Relaxed structures: Fm-3m TiN(100) on P42/mnm Ti2N(110)

7 cells of TiN(100) on 3 of Ti2N(110), with [011] along [001]; the film is strained by +1.0% and −0.1% in the plane and +0.0% along its normal. The learned potential PET-MAD placed the film on the substrate, for up to three pairs of terminations. DFT then relaxed up to 6 Å on each side of the interface, with the rest of the substrate held and the rest of the film rigid, and the same atoms of each slab alone.

The interface (66 N and 90 Ti atoms), relaxed in r2SCAN+rVV10:
156
Lattice="3.0236 0 0 0 20.9298 0 0 0 38.4" pbc="T T F"
N 3.022 6.972 6.771
N 3.022 13.948 6.771
N 3.022 20.925 6.771
Ti 1.511 1.412 6.99
N 1.51 3.483 6.973
Ti 1.512 5.556 6.99
Ti 1.511 8.388 6.99
N 1.51 10.46 6.973
Ti 1.512 12.533 6.99
Ti 1.511 15.365 6.99
N 1.51 17.436 6.973
Ti 1.512 19.509 6.99
Ti 0 3.485 8.24
Ti 0 10.462 8.24
Ti 0 17.439 8.24
Ti 0 6.972 8.931
Ti 0 13.949 8.931
Ti 0 20.926 8.931
Ti 1.512 2.065 10.345
N 3.023 3.486 10.322
Ti 1.511 4.904 10.347
Ti 1.512 9.042 10.345
N 3.023 10.463 10.322
Ti 1.511 11.881 10.347
Ti 1.512 16.018 10.345
N 3.023 17.439 10.322
Ti 1.511 18.857 10.347
N 1.512 6.972 10.353
N 1.512 13.948 10.353
N 1.512 20.925 10.353
Ti 0 0 11.742
Ti 0 6.977 11.742
Ti 0 13.953 11.742
Ti 0 3.488 12.392
Ti 0 10.465 12.392
Ti 0 17.442 12.392
N 0 0 13.811
Ti 1.512 1.419 13.811
N 1.512 3.488 13.811
Ti 1.512 5.558 13.811
N 0 6.977 13.811
Ti 1.512 8.396 13.811
N 1.512 10.465 13.811
Ti 1.512 12.534 13.811
N 0 13.953 13.811
Ti 1.512 15.372 13.811
N 1.512 17.442 13.811
Ti 1.512 19.511 13.811
Ti 0 3.464 15.162
Ti 0 10.407 15.244
Ti 0 17.448 15.165
Ti 0 14.025 15.895
Ti 0 20.915 15.88
Ti 0 7.007 15.971
N 0 3.418 17.136
N 0 17.489 17.15
Ti 1.512 1.993 17.2
Ti 1.512 4.818 17.206
Ti 1.512 11.987 17.233
Ti 1.512 16.109 17.221
Ti 1.512 18.901 17.206
N 0 10.471 17.312
N 1.512 6.904 17.424
Ti 1.512 9.065 17.412
N 1.512 14.063 17.367
N 1.512 20.91 17.368
Ti 0 14.199 18.786
Ti 0 20.892 18.8
Ti 0 6.514 18.86
Ti 0 3.205 19.132
Ti 0 17.64 19.145
Ti 0 11.108 19.251
N 0 14.657 20.939
N 0 20.842 20.938
N 0 6.023 20.973
Ti 1.512 1.403 21.104
N 0 2.981 21.082
Ti 1.512 4.567 21.114
N 0 8.909 21.141
Ti 1.512 16.132 21.093
N 0 17.752 21.087
Ti 1.512 19.35 21.095
Ti 1.512 7.511 21.197
N 0 11.732 21.175
Ti 1.512 13.212 21.178
Ti 1.512 10.253 21.349
N 1.512 1.396 23.149
Ti 0 2.923 23.134
Ti 0 14.791 23.138
Ti 0 17.794 23.128
N 1.512 19.312 23.148
Ti 0 20.814 23.102
N 1.512 4.411 23.181
Ti 0 5.894 23.166
N 1.512 7.369 23.226
N 1.512 13.307 23.21
N 1.512 16.285 23.161
Ti 0 8.853 23.307
N 1.512 10.341 23.323
Ti 0 11.819 23.263
Ti 1.512 19.316 25.25
Ti 1.512 1.376 25.252
N 0 2.874 25.287
Ti 1.512 4.367 25.276
N 0 5.857 25.3
Ti 1.512 7.349 25.307
Ti 1.512 10.334 25.334
N 0 11.843 25.347
Ti 1.512 13.355 25.304
N 0 14.832 25.287
Ti 1.512 16.317 25.262
N 0 17.815 25.283
N 0 20.811 25.265
N 0 8.842 25.363
N 1.514 1.374 27.384
Ti 3.023 2.869 27.413
N 1.514 4.364 27.384
Ti 3.023 5.86 27.413
N 1.514 7.354 27.384
Ti 3.023 8.85 27.413
N 1.514 10.344 27.384
Ti 3.023 11.839 27.413
N 1.514 13.334 27.384
Ti 3.023 14.829 27.413
N 1.514 16.323 27.384
Ti 3.023 17.819 27.413
N 1.514 19.313 27.384
Ti 3.023 20.809 27.413
Ti 1.512 1.373 29.49
N 0.002 2.868 29.51
Ti 1.512 4.363 29.49
N 0.002 5.858 29.51
Ti 1.512 7.353 29.49
N 0.002 8.848 29.51
Ti 1.512 10.343 29.49
N 0.002 11.838 29.51
Ti 1.512 13.333 29.49
N 0.002 14.828 29.51
Ti 1.512 16.323 29.49
N 0.002 17.818 29.51
Ti 1.512 19.313 29.49
N 0.002 20.808 29.51
Ti 0.002 2.867 31.486
Ti 0.002 5.857 31.486
Ti 0.002 8.847 31.486
Ti 0.002 11.837 31.486
Ti 0.002 14.827 31.486
Ti 0.002 17.817 31.486
Ti 0.002 20.807 31.486
N 1.516 1.374 31.664
N 1.516 4.364 31.664
N 1.516 7.354 31.664
N 1.516 10.344 31.664
N 1.516 13.334 31.664
N 1.516 16.324 31.664
N 1.516 19.314 31.664

The strained slab of Fm-3m TiN(100) alone (42 N and 42 Ti atoms), relaxed in r2SCAN+rVV10:
84
Lattice="3.0236 0 0 0 20.9298 0 0 0 24" pbc="T T F"
N 0.001 2.844 6.697
N 0.001 5.835 6.698
N 0.001 8.824 6.698
N 0.001 11.814 6.698
N 0.001 14.804 6.698
N 0.001 17.794 6.697
N 0.001 20.784 6.698
Ti 1.512 1.349 6.866
Ti 1.513 4.339 6.866
Ti 1.512 7.329 6.866
Ti 1.513 10.319 6.866
Ti 1.512 13.309 6.866
Ti 1.512 16.299 6.866
Ti 1.512 19.289 6.866
N 1.513 1.35 8.835
N 1.513 4.34 8.835
N 1.513 7.33 8.835
N 1.513 10.32 8.835
N 1.513 13.31 8.835
N 1.513 16.3 8.835
N 1.513 19.29 8.835
Ti 0.001 2.845 8.879
Ti 0.001 5.835 8.879
Ti 0.001 8.825 8.879
Ti 0.001 11.815 8.879
Ti 0.001 14.805 8.879
Ti 0.001 17.795 8.879
Ti 0.001 20.784 8.879
Ti 1.513 1.35 10.927
Ti 1.513 4.34 10.927
Ti 1.513 7.33 10.927
Ti 1.513 10.32 10.927
Ti 1.513 13.31 10.927
Ti 1.513 16.3 10.927
Ti 1.513 19.289 10.927
N 0.001 2.845 10.979
N 0.001 5.835 10.979
N 0.001 8.825 10.978
N 0.001 11.815 10.979
N 0.001 14.805 10.979
N 0.001 17.794 10.978
N 0.001 20.784 10.978
N 1.514 1.35 13.042
N 1.514 4.34 13.042
N 1.514 7.33 13.042
N 1.514 10.319 13.042
N 1.514 13.309 13.042
N 1.514 16.299 13.042
N 1.514 19.289 13.042
Ti 0 2.845 13.071
Ti 0 5.835 13.071
Ti 0 8.825 13.071
Ti 0 11.815 13.071
Ti 0 14.805 13.071
Ti 0 17.795 13.071
Ti 0 20.785 13.071
Ti 1.512 1.349 15.149
Ti 1.512 4.339 15.149
Ti 1.512 7.329 15.149
Ti 1.512 10.319 15.149
Ti 1.512 13.309 15.149
Ti 1.512 16.299 15.149
Ti 1.512 19.289 15.149
N 0.003 2.844 15.168
N 0.003 5.834 15.168
N 0.003 8.824 15.168
N 0.003 11.814 15.168
N 0.003 14.804 15.168
N 0.003 17.794 15.168
N 0.003 20.784 15.168
Ti 0.003 2.843 17.145
Ti 0.003 5.833 17.145
Ti 0.003 8.823 17.145
Ti 0.003 11.813 17.145
Ti 0.003 14.803 17.145
Ti 0.003 17.793 17.145
Ti 0.003 20.783 17.145
N 1.516 1.35 17.322
N 1.516 4.34 17.322
N 1.516 7.33 17.322
N 1.516 10.32 17.322
N 1.516 13.31 17.322
N 1.516 16.3 17.322
N 1.516 19.29 17.322

The interface (66 N and 90 Ti atoms), relaxed in r2SCAN+rVV10:
156
Lattice="3.0236 0 0 0 20.9298 0 0 0 38.4" pbc="T T F"
Ti 3.019 3.486 6.673
Ti 3.019 10.463 6.673
Ti 3.019 17.44 6.673
Ti 3.023 6.971 7.19
Ti 3.023 13.948 7.19
Ti 3.023 20.924 7.19
N 1.511 6.974 8.501
N 1.511 13.95 8.501
N 1.511 20.927 8.501
Ti 1.512 2.069 8.63
Ti 1.511 4.905 8.636
Ti 1.512 9.046 8.63
Ti 1.511 11.881 8.636
Ti 1.512 16.023 8.63
Ti 1.511 18.858 8.636
N 3.023 3.488 8.658
N 3.023 10.464 8.658
N 3.023 17.441 8.658
Ti 3.023 0.002 9.991
Ti 3.023 6.979 9.991
Ti 3.023 13.956 9.991
Ti 3.023 3.489 10.679
Ti 3.023 10.465 10.679
Ti 3.023 17.442 10.679
N 0 0 12.064
Ti 1.512 1.419 12.064
N 1.512 3.488 12.064
Ti 1.512 5.558 12.064
N 0 6.977 12.064
Ti 1.512 8.396 12.064
N 1.512 10.465 12.064
Ti 1.512 12.534 12.064
N 0 13.953 12.064
Ti 1.512 15.372 12.064
N 1.512 17.442 12.064
Ti 1.512 19.511 12.064
Ti 0 3.488 13.483
Ti 0 10.465 13.483
Ti 0 17.442 13.483
Ti 0 0 14.133
Ti 0 6.977 14.133
Ti 0 13.953 14.133
N 1.512 0 15.532
Ti 1.512 2.053 15.5
N 0 3.459 15.516
Ti 1.512 4.869 15.528
N 1.512 6.944 15.541
Ti 1.512 11.854 15.497
N 1.512 13.97 15.545
N 0 17.448 15.541
Ti 1.512 18.875 15.474
N 0 10.441 15.628
Ti 1.512 16.045 15.63
Ti 1.512 9.02 15.667
Ti 0 0.001 16.937
Ti 0 6.812 16.956
Ti 0 13.784 17.02
N 1.512 12.154 17.535
Ti 0 3.405 17.567
Ti 0 17.703 17.582
Ti 0 10.719 17.691
Ti 1.512 15.763 18.921
N 0 0.08 19.031
Ti 1.512 1.425 19.002
N 1.512 3.36 18.983
Ti 1.512 5.321 18.975
N 0 6.736 19.014
N 1.512 17.732 19.004
Ti 1.512 19.657 19.04
Ti 1.512 8.125 19.071
N 0 14.391 19.068
Ti 1.512 13.05 19.299
Ti 0 3.306 20.698
Ti 0 17.784 20.703
Ti 0 0.096 21.106
N 1.512 1.612 21.053
N 1.512 4.84 21.063
Ti 0 6.323 21.11
N 1.512 16.289 21.076
N 1.512 19.502 21.071
N 1.512 7.777 21.176
Ti 0 14.848 21.177
Ti 0 9.227 21.334
N 1.512 10.579 21.254
N 1.512 13.38 21.308
Ti 0 11.912 21.412
Ti 1.512 1.647 23.145
N 0 3.137 23.076
N 0 17.983 23.092
Ti 1.512 19.472 23.149
N 0 0.095 23.177
Ti 1.512 4.616 23.178
N 0 6.119 23.228
Ti 1.512 16.515 23.22
Ti 1.512 7.59 23.288
N 0 9.07 23.337
Ti 1.512 13.542 23.339
N 0 15.013 23.267
Ti 1.512 10.548 23.413
N 0 12.045 23.389
Ti 0 0.095 25.272
N 1.512 1.595 25.306
Ti 0 3.09 25.308
N 1.512 4.572 25.321
Ti 0 6.041 25.347
N 1.512 16.549 25.339
Ti 0 18.032 25.316
N 1.512 19.526 25.31
N 1.512 7.555 25.383
Ti 0 9.057 25.39
Ti 0 12.045 25.412
N 1.512 13.556 25.412
Ti 0 15.081 25.368
N 1.512 10.552 25.45
N 0.002 0.092 27.448
N 0.002 3.082 27.448
N 0.002 6.072 27.448
N 0.002 9.062 27.448
N 0.002 12.052 27.448
N 0.002 15.042 27.448
N 0.002 18.032 27.448
Ti 1.511 1.588 27.477
Ti 1.511 4.578 27.477
Ti 1.511 7.568 27.477
Ti 1.511 10.558 27.477
Ti 1.511 13.548 27.477
Ti 1.511 16.538 27.477
Ti 1.511 19.528 27.477
Ti 0 0.092 29.554
N 1.514 1.587 29.574
Ti 0 3.082 29.554
N 1.514 4.577 29.574
Ti 0 6.072 29.554
N 1.514 7.567 29.574
Ti 0 9.062 29.554
N 1.514 10.557 29.574
Ti 0 12.052 29.554
N 1.514 13.547 29.574
Ti 0 15.041 29.554
N 1.514 16.537 29.574
Ti 0 18.032 29.554
N 1.514 19.527 29.574
Ti 1.514 1.586 31.55
Ti 1.514 4.576 31.55
Ti 1.514 7.566 31.55
Ti 1.514 10.556 31.55
Ti 1.514 13.546 31.55
Ti 1.514 16.536 31.55
Ti 1.514 19.526 31.55
N 0.004 0.093 31.727
N 0.004 3.083 31.727
N 0.004 6.073 31.727
N 0.004 9.063 31.727
N 0.004 12.053 31.727
N 0.004 15.043 31.727
N 0.004 18.033 31.727

The interface (66 N and 90 Ti atoms), relaxed in r2SCAN+rVV10:
156
Lattice="3.0236 0 0 0 20.9298 0 0 0 40.32" pbc="T T F"
Ti 0 6.96 7.303
Ti 0 13.937 7.303
Ti 0 20.914 7.303
N 0 3.478 8.578
N 1.512 6.969 8.593
N 0 10.454 8.578
N 1.512 13.946 8.593
N 0 17.431 8.578
N 1.512 20.923 8.593
Ti 1.512 2.092 8.671
Ti 1.513 4.868 8.675
Ti 1.512 9.069 8.671
Ti 1.513 11.845 8.675
Ti 1.512 16.046 8.671
Ti 1.513 18.822 8.675
Ti 0 6.971 10.034
Ti 0 13.948 10.034
Ti 0 20.924 10.034
Ti 3.023 3.485 10.704
Ti 3.023 10.462 10.704
Ti 3.023 17.438 10.704
Ti 1.512 1.412 12.103
N 1.512 3.483 12.112
Ti 1.512 5.558 12.103
N 0 6.974 12.099
Ti 1.512 8.388 12.103
N 1.512 10.46 12.112
Ti 1.512 12.534 12.103
N 0 13.951 12.099
Ti 1.512 15.365 12.103
N 1.512 17.437 12.112
Ti 1.512 19.511 12.103
N 0 20.927 12.099
Ti 0 3.488 13.51
Ti 0 10.465 13.51
Ti 0 17.442 13.51
Ti 0 0 14.16
Ti 0 6.977 14.16
Ti 0 13.953 14.16
Ti 1.512 16.029 15.546
Ti 1.512 18.853 15.547
Ti 1.512 2.077 15.602
N 0 3.494 15.589
Ti 1.512 4.916 15.588
N 1.512 6.976 15.612
Ti 1.512 9.036 15.586
N 0 10.459 15.588
Ti 1.512 11.875 15.603
N 1.512 13.957 15.557
N 0 17.441 15.562
N 1.512 20.924 15.557
Ti 0 14.015 16.946
Ti 0 20.868 16.946
Ti 0 6.977 17.072
Ti 0 17.438 17.626
Ti 0 3.522 17.67
Ti 0 10.425 17.669
Ti 1.512 1.325 18.936
Ti 1.512 12.623 18.934
N 1.512 3.431 19.043
N 1.512 10.517 19.042
N 1.512 17.439 18.997
Ti 1.512 5.575 19.132
Ti 1.512 8.374 19.135
N 0 14.008 19.05
Ti 1.512 15.353 19.098
Ti 1.512 19.525 19.096
N 0 20.869 19.05
N 0 6.974 19.282
Ti 0.001 3.112 20.428
Ti 0.001 10.836 20.428
Ti 0.001 17.439 20.398
Ti 1.513 1.042 22.411
N 0.001 2.618 22.413
N 0.001 11.327 22.412
Ti 1.513 12.904 22.411
N 0.001 14.36 22.392
Ti 1.513 15.808 22.438
N 0.001 17.438 22.394
Ti 1.513 19.068 22.438
N 0.001 20.515 22.392
N 0.001 5.544 22.5
N 0.001 8.401 22.5
Ti 1.513 4.162 22.604
Ti 1.513 6.972 22.629
Ti 1.513 9.782 22.602
N 1.513 1.026 24.479
Ti 0.001 2.521 24.52
Ti 0.001 11.424 24.519
N 1.513 12.92 24.479
Ti 0.001 14.42 24.537
N 1.513 15.925 24.485
Ti 0.001 17.438 24.46
N 1.513 18.95 24.485
Ti 0.001 20.455 24.537
N 1.513 4 24.6
N 1.513 6.973 24.602
N 1.513 9.945 24.599
Ti 0.001 5.467 24.651
Ti 0.001 8.478 24.65
Ti 1.513 0.977 26.631
Ti 1.514 12.968 26.631
Ti 1.513 15.928 26.613
N 0.002 17.437 26.632
Ti 1.514 18.947 26.613
N 0.002 2.481 26.662
Ti 1.514 3.977 26.666
N 0.002 5.478 26.713
Ti 1.514 6.973 26.674
N 0.002 8.467 26.712
Ti 1.513 9.968 26.665
N 0.002 11.464 26.662
N 0.002 14.445 26.651
N 0.002 20.429 26.651
N 1.515 0.992 28.744
N 1.515 3.982 28.744
N 1.515 6.972 28.744
N 1.515 9.962 28.744
N 1.515 12.952 28.744
N 1.515 15.942 28.744
N 1.515 18.932 28.744
Ti 0.001 2.488 28.772
Ti 0.001 5.478 28.772
Ti 0.001 8.468 28.772
Ti 0.001 11.458 28.772
Ti 0.001 14.448 28.772
Ti 0.001 17.438 28.772
Ti 0.001 20.428 28.772
Ti 1.514 0.992 30.85
Ti 1.514 3.982 30.85
Ti 1.514 6.972 30.85
Ti 1.514 9.961 30.85
Ti 1.514 12.951 30.85
Ti 1.514 15.941 30.85
Ti 1.514 18.931 30.85
N 0.004 2.487 30.87
N 0.004 5.477 30.87
N 0.004 8.467 30.87
N 0.004 11.457 30.87
N 0.004 14.447 30.87
N 0.004 17.437 30.87
N 0.004 20.427 30.87
Ti 0.004 2.486 32.846
Ti 0.004 5.476 32.846
Ti 0.004 8.466 32.846
Ti 0.004 11.456 32.846
Ti 0.004 14.446 32.846
Ti 0.004 17.436 32.846
Ti 0.004 20.426 32.846
N 1.517 0.993 33.023
N 1.517 3.983 33.023
N 1.517 6.973 33.023
N 1.517 9.963 33.023
N 1.517 12.953 33.023
N 1.517 15.943 33.023
N 1.517 18.933 33.023
